Relaxed crystal structures

MgCoNi (Imma), relaxed in revTPSS:
{"group": "Imma", "cell": {"a": 4.868, "b": 4.663, "c": 6.818}, "sites": [["Mg", "4e", 0, 0.25, 0.3744], ["Co", "4a", 0, 0, 0], ["Ni", "4d", 0.25, 0.25, 0.75]]}
